Relaxed structures: Re(0001) on TaN-ended Ta2N(−12−11) (ε-Fe2N structure)

The metal film is strained to fit the substrate, and the learned potential PET-MAD placed it. DFT then relaxed the substrate's upper half and the film's two nearest planes, with the rest of the film rigid.

The substrate's slab alone (12 N and 24 Ta atoms), relaxed in r2SCAN+rVV10:
36
Lattice="-1.4244 7.0747 0 -7.2167 0 0 0 0 28.1366" pbc="T T F"
N -0.527 0.43 5.5
N -7.477 4.167 6.297
Ta -7.742 6.339 6.347
N -5.561 6.509 6.298
Ta -4.422 1.505 6.499
Ta -2.348 4.039 6.504
Ta -7.279 2.023 6.606
Ta -3.421 6.739 6.606
Ta -5.412 4.431 6.736
N -3.9 3.191 7.622
Ta -2.381 1.95 8.574
Ta -7.63 4.303 8.619
Ta -5.725 6.631 8.619
N -7.47 2.177 8.788
N -3.608 6.893 8.788
Ta -0.046 0.038 8.975
Ta -5.332 2.397 8.974
Ta -3.403 4.754 8.974
N -7.216 5.907 9.959
Ta -7.673 2.344 10.932
Ta -5.75 4.707 10.914
Ta -3.814 7.059 10.931
N -5.531 2.59 11.16
N -3.632 4.91 11.16
Ta -5.364 0.436 11.288
Ta -3.391 2.776 11.314
Ta -1.488 5.171 11.288
N -1.884 1.541 12.314
Ta -0.368 0.3 13.179
Ta -5.741 2.693 13.248
Ta -3.774 5.096 13.248
Ta -3.426 0.716 13.467
Ta -1.379 3.216 13.465
Ta -6.688 5.474 13.455
N -5.505 0.566 13.632
N -1.642 5.284 13.633

The strained film alone (32 Re atoms), relaxed in r2SCAN+rVV10:
32
Lattice="-1.4244 7.0747 0 -7.2167 0 0 0 0 28.1366" pbc="T T F"
Re -2.49 0.508 15.887
Re -7.178 1.392 15.887
Re -4.65 2.276 15.887
Re -2.122 3.161 15.887
Re -6.81 4.045 15.887
Re -4.282 4.929 15.887
Re -1.754 5.814 15.887
Re -6.442 6.698 15.887
Re -4.039 0.819 18.005
Re -1.511 1.703 18.005
Re -6.199 2.587 18.005
Re -3.671 3.472 18.005
Re -1.143 4.356 18.005
Re -5.831 5.24 18.005
Re -3.303 6.125 18.005
Re -7.992 7.009 18.005
Re -2.5 0.495 20.317
Re -7.188 1.379 20.317
Re -4.66 2.264 20.317
Re -2.132 3.148 20.317
Re -6.821 4.032 20.317
Re -4.292 4.917 20.317
Re -1.764 5.801 20.317
Re -6.453 6.685 20.317
Re -4.063 0.79 22.542
Re -1.535 1.674 22.542
Re -6.223 2.559 22.542
Re -3.695 3.443 22.542
Re -1.167 4.327 22.542
Re -5.855 5.212 22.542
Re -3.327 6.096 22.542
Re -8.016 6.98 22.542
